Relaxed structures from a DFT study of atomic N adsorbed on bare GaN(10-10)

They can include metastable forms and reference structures, such as a clean host or a free molecule. Learned potentials proposed many of the starting structures, and made any amorphous part.

A slab (Ga48N49, net moment 1 μB), relaxed in r2SCAN+rVV10 with the first 48 atoms held:
97
Lattice="10.8451 0 0 -4.9375 9.0948 0 0 0 26" pbc="T T F"
N 8.517 0.959 5
N 0.464 2.475 5
N 3.256 3.991 5
N 6.048 5.507 5
N -2.005 7.022 5
N 0.787 8.538 5
Ga 1.319 0.9 5.248
Ga 4.111 2.416 5.248
Ga 6.903 3.932 5.249
Ga -1.15 5.448 5.248
Ga 1.642 6.963 5.248
Ga 4.434 8.479 5.248
Ga 6.825 0.746 5.797
Ga -1.228 2.262 5.797
Ga 1.564 3.777 5.797
Ga 4.356 5.293 5.797
Ga -3.697 6.809 5.797
Ga -0.904 8.325 5.797
N 3.105 0.939 5.881
N 5.897 2.455 5.882
N -2.155 3.97 5.882
N 0.637 5.486 5.881
N 3.429 7.002 5.881
N -4.624 8.518 5.881
N 7.118 0.207 7.729
N -0.935 1.723 7.729
N 1.857 3.238 7.729
N 4.649 4.754 7.729
N -3.404 6.27 7.729
N -0.612 7.786 7.729
Ga -0.011 0.02 7.779
Ga 2.781 1.536 7.779
Ga 5.574 3.052 7.779
Ga -2.48 4.567 7.779
Ga 0.313 6.083 7.779
Ga 3.105 7.599 7.779
N 1.699 0.199 8.649
Ga 8.215 1.515 8.622
N 4.491 1.715 8.649
Ga 0.163 3.03 8.622
N 7.283 3.232 8.65
Ga 2.955 4.546 8.622
N -0.769 4.747 8.649
Ga 5.747 6.062 8.622
N 2.023 6.262 8.649
Ga -2.306 7.577 8.622
N 4.815 7.778 8.649
Ga 0.486 9.093 8.622
Ga 1.391 0.76 10.513
N 8.519 0.955 10.472
Ga 4.182 2.269 10.496
N 0.453 2.472 10.489
Ga 6.974 3.8 10.492
N 3.258 3.987 10.473
Ga -1.066 5.308 10.496
N 6.047 5.508 10.475
Ga 1.72 6.826 10.513
N -2.003 7.019 10.473
Ga 4.512 8.337 10.508
N 0.796 8.546 10.489
Ga 1.547 3.805 11.347
Ga 4.332 5.348 11.348
Ga 7.116 6.859 11.348
Ga -0.918 8.354 11.347
Ga 6.846 0.761 11.387
N 3.094 0.964 11.402
Ga 9.593 2.252 11.387
N 5.907 2.469 11.393
N 8.672 3.97 11.393
N 0.622 5.509 11.402
N 3.409 7.043 11.408
N 6.197 8.557 11.408
Ga 5.45 2.99 13.212
N 1.868 3.205 13.246
Ga -2.361 4.637 13.212
N 4.624 4.71 13.182
N -3.353 6.267 13.182
N -0.59 7.758 13.246
N 7.175 0.224 13.285
Ga 2.788 1.494 13.337
N 9.864 1.684 13.285
Ga 0.343 6.055 13.337
Ga 3.18 7.561 13.369
Ga 5.888 9.03 13.369
Ga 5.381 0.119 13.878
Ga 0.085 3.131 13.878
Ga 2.866 4.697 13.866
Ga -2.385 7.734 13.866
N 1.686 0.205 14.136
N 4.498 1.687 14.131
N -0.749 4.725 14.131
Ga 5.771 6.017 14.063
N 2.025 6.277 14.136
N 7.136 3.503 14.237
N 4.885 7.65 14.157
Ga 8.179 1.581 14.278
N 6.693 4.319 15.137

A slab (Ga48N49, net moment 1 μB), relaxed in r2SCAN+rVV10 with the first 48 atoms held:
97
Lattice="10.8451 0 0 -4.9375 9.0948 0 0 0 26" pbc="T T F"
N 8.517 0.959 5
N 0.464 2.475 5
N 3.256 3.991 5
N 6.048 5.507 5
N -2.005 7.022 5
N 0.787 8.538 5
Ga 1.319 0.9 5.248
Ga 4.111 2.416 5.248
Ga 6.903 3.932 5.249
Ga -1.15 5.448 5.248
Ga 1.642 6.963 5.248
Ga 4.434 8.479 5.248
Ga 6.825 0.746 5.797
Ga -1.228 2.262 5.797
Ga 1.564 3.777 5.797
Ga 4.356 5.293 5.797
Ga -3.697 6.809 5.797
Ga -0.904 8.325 5.797
N 3.105 0.939 5.881
N 5.897 2.455 5.882
N -2.155 3.97 5.882
N 0.637 5.486 5.881
N 3.429 7.002 5.881
N -4.624 8.518 5.881
N 7.118 0.207 7.729
N -0.935 1.723 7.729
N 1.857 3.238 7.729
N 4.649 4.754 7.729
N -3.404 6.27 7.729
N -0.612 7.786 7.729
Ga -0.011 0.02 7.779
Ga 2.781 1.536 7.779
Ga 5.574 3.052 7.779
Ga -2.48 4.567 7.779
Ga 0.313 6.083 7.779
Ga 3.105 7.599 7.779
N 1.699 0.199 8.649
Ga 8.215 1.515 8.622
N 4.491 1.715 8.649
Ga 0.163 3.03 8.622
N 7.283 3.232 8.65
Ga 2.955 4.546 8.622
N -0.769 4.747 8.649
Ga 5.747 6.062 8.622
N 2.023 6.262 8.649
Ga -2.306 7.577 8.622
N 4.815 7.778 8.649
Ga 0.486 9.093 8.622
Ga 1.393 0.763 10.501
N 8.525 0.973 10.485
Ga 4.188 2.285 10.502
N 0.464 2.475 10.474
Ga 6.981 3.782 10.505
N 3.241 3.991 10.485
Ga -1.074 5.309 10.496
N 6.049 5.497 10.481
Ga 1.725 6.816 10.505
N -2.004 7.02 10.478
Ga 4.502 8.344 10.503
N 0.795 8.532 10.481
Ga 7.125 6.844 11.337
Ga -0.921 8.363 11.337
Ga 6.818 0.779 11.352
N 3.096 0.965 11.383
Ga -1.212 2.295 11.4
N 5.885 2.479 11.403
Ga 1.528 3.782 11.399
N -2.157 4.002 11.408
Ga 4.333 5.318 11.352
N 0.611 5.505 11.408
N 3.415 7.026 11.402
N 6.204 8.54 11.383
N -3.392 6.252 13.238
N -0.603 7.765 13.239
N 7.139 0.179 13.251
Ga 2.824 1.517 13.293
N -0.906 1.706 13.251
Ga 5.592 3.015 13.337
N 1.855 3.205 13.25
Ga 8.312 4.514 13.269
N 4.661 4.721 13.251
Ga 0.386 6.097 13.271
Ga 3.125 7.563 13.337
Ga 5.889 9.069 13.293
Ga 5.356 0.143 13.877
Ga 8.17 1.651 13.887
Ga 2.865 4.658 13.888
Ga 5.662 6.197 13.877
Ga -2.394 7.739 13.875
N 1.681 0.232 14.103
N 4.496 1.71 14.13
N 7.29 3.222 14.138
N 2.028 6.253 14.137
N 4.816 7.772 14.13
N -0.837 4.868 14.164
Ga 0.364 2.66 14.451
N -0.527 4.312 15.277

A slab (Ga48N49, net moment 1 μB), relaxed in r2SCAN+rVV10 with the first 48 atoms held:
97
Lattice="10.8451 0 0 -4.9375 9.0948 0 0 0 26" pbc="T T F"
N 8.517 0.959 5
N 0.464 2.475 5
N 3.256 3.991 5
N 6.048 5.507 5
N -2.005 7.022 5
N 0.787 8.538 5
Ga 1.319 0.9 5.248
Ga 4.111 2.416 5.248
Ga 6.903 3.932 5.249
Ga -1.15 5.448 5.248
Ga 1.642 6.963 5.248
Ga 4.434 8.479 5.248
Ga 6.825 0.746 5.797
Ga -1.228 2.262 5.797
Ga 1.564 3.777 5.797
Ga 4.356 5.293 5.797
Ga -3.697 6.809 5.797
Ga -0.904 8.325 5.797
N 3.105 0.939 5.881
N 5.897 2.455 5.882
N -2.155 3.97 5.882
N 0.637 5.486 5.881
N 3.429 7.002 5.881
N -4.624 8.518 5.881
N 7.118 0.207 7.729
N -0.935 1.723 7.729
N 1.857 3.238 7.729
N 4.649 4.754 7.729
N -3.404 6.27 7.729
N -0.612 7.786 7.729
Ga -0.011 0.02 7.779
Ga 2.781 1.536 7.779
Ga 5.574 3.052 7.779
Ga -2.48 4.567 7.779
Ga 0.313 6.083 7.779
Ga 3.105 7.599 7.779
N 1.699 0.199 8.649
Ga 8.215 1.515 8.622
N 4.491 1.715 8.649
Ga 0.163 3.03 8.622
N 7.283 3.232 8.65
Ga 2.955 4.546 8.622
N -0.769 4.747 8.649
Ga 5.747 6.062 8.622
N 2.023 6.262 8.649
Ga -2.306 7.577 8.622
N 4.815 7.778 8.649
Ga 0.486 9.093 8.622
Ga 1.393 0.764 10.501
N 8.525 0.973 10.485
Ga 4.188 2.286 10.503
N 0.464 2.475 10.474
Ga 6.981 3.782 10.505
N 3.241 3.991 10.485
Ga -1.074 5.309 10.496
N 6.049 5.497 10.481
Ga 1.726 6.816 10.505
N -2.004 7.02 10.478
Ga 4.502 8.344 10.503
N 0.795 8.532 10.481
Ga 7.126 6.844 11.337
Ga -0.921 8.363 11.337
Ga 6.817 0.779 11.352
N 3.096 0.965 11.383
Ga -1.212 2.295 11.4
N 5.885 2.479 11.403
Ga 1.528 3.782 11.4
N -2.157 4.002 11.408
Ga 4.333 5.318 11.352
N 0.611 5.505 11.407
N 3.415 7.026 11.402
N 6.204 8.54 11.383
N -3.391 6.251 13.238
N -0.603 7.765 13.238
N 7.139 0.178 13.251
Ga 2.825 1.518 13.293
N -0.906 1.705 13.251
Ga 5.592 3.015 13.337
N 1.856 3.205 13.25
Ga 8.313 4.513 13.269
N 4.662 4.721 13.251
Ga 0.387 6.098 13.269
Ga 3.125 7.563 13.337
Ga 5.888 9.069 13.293
Ga 5.356 0.142 13.878
Ga 8.169 1.649 13.887
Ga 2.867 4.658 13.887
Ga 5.663 6.196 13.878
Ga -2.394 7.739 13.874
N 1.681 0.233 14.103
N 4.497 1.71 14.131
N 7.29 3.221 14.137
N 2.028 6.252 14.138
N 4.816 7.771 14.131
N -0.835 4.868 14.162
Ga 0.365 2.658 14.451
N -0.534 4.309 15.275

A slab (Ga48N49, net moment 1 μB), relaxed in r2SCAN+rVV10 with the first 48 atoms held:
97
Lattice="10.8451 0 0 -4.9375 9.0948 0 0 0 26" pbc="T T F"
N 8.517 0.959 5
N 0.464 2.475 5
N 3.256 3.991 5
N 6.048 5.507 5
N -2.005 7.022 5
N 0.787 8.538 5
Ga 1.319 0.9 5.248
Ga 4.111 2.416 5.248
Ga 6.903 3.932 5.249
Ga -1.15 5.448 5.248
Ga 1.642 6.963 5.248
Ga 4.434 8.479 5.248
Ga 6.825 0.746 5.797
Ga -1.228 2.262 5.797
Ga 1.564 3.777 5.797
Ga 4.356 5.293 5.797
Ga -3.697 6.809 5.797
Ga -0.904 8.325 5.797
N 3.105 0.939 5.881
N 5.897 2.455 5.882
N -2.155 3.97 5.882
N 0.637 5.486 5.881
N 3.429 7.002 5.881
N -4.624 8.518 5.881
N 7.118 0.207 7.729
N -0.935 1.723 7.729
N 1.857 3.238 7.729
N 4.649 4.754 7.729
N -3.404 6.27 7.729
N -0.612 7.786 7.729
Ga -0.011 0.02 7.779
Ga 2.781 1.536 7.779
Ga 5.574 3.052 7.779
Ga -2.48 4.567 7.779
Ga 0.313 6.083 7.779
Ga 3.105 7.599 7.779
N 1.699 0.199 8.649
Ga 8.215 1.515 8.622
N 4.491 1.715 8.649
Ga 0.163 3.03 8.622
N 7.283 3.232 8.65
Ga 2.955 4.546 8.622
N -0.769 4.747 8.649
Ga 5.747 6.062 8.622
N 2.023 6.262 8.649
Ga -2.306 7.577 8.622
N 4.815 7.778 8.649
Ga 0.486 9.093 8.622
Ga 1.399 0.755 10.51
N 8.519 0.962 10.482
Ga 4.19 2.276 10.514
N 0.47 2.465 10.467
Ga 6.982 3.79 10.508
N 3.252 3.989 10.482
Ga -1.076 5.313 10.479
N 6.05 5.506 10.486
Ga 1.717 6.82 10.506
N -2.005 7.026 10.482
Ga 4.507 8.339 10.514
N 0.787 8.536 10.486
Ga 4.334 5.323 11.35
Ga -3.716 6.848 11.348
Ga 6.81 0.78 11.355
N 3.091 0.969 11.413
Ga -1.22 2.291 11.361
N 5.892 2.488 11.408
Ga 1.536 3.787 11.363
N -2.149 3.999 11.379
N 0.61 5.496 11.379
N 3.404 7.024 11.407
Ga -0.922 8.363 11.357
N 6.203 8.547 11.413
N -0.913 1.751 13.237
N 1.824 3.237 13.239
Ga -0.015 0.028 13.343
N 7.127 0.191 13.254
Ga 2.787 1.545 13.344
Ga 5.62 3.042 13.338
Ga -2.346 4.56 13.274
N 4.656 4.736 13.256
Ga 0.242 5.968 13.272
N -3.365 6.237 13.258
Ga 3.079 7.557 13.33
N -0.605 7.738 13.259
Ga 5.344 0.13 13.912
Ga 8.156 1.673 13.855
Ga 2.854 4.682 13.861
Ga 5.674 6.211 13.867
Ga -2.401 7.754 13.856
N 1.689 0.222 14.133
N 4.507 1.733 14.117
N 7.358 3.288 14.111
N 1.933 6.232 14.114
N 4.791 7.775 14.107
Ga 0.069 3.205 14.18
N 0.939 8.41 16.162
N 1.186 8.183 17.201
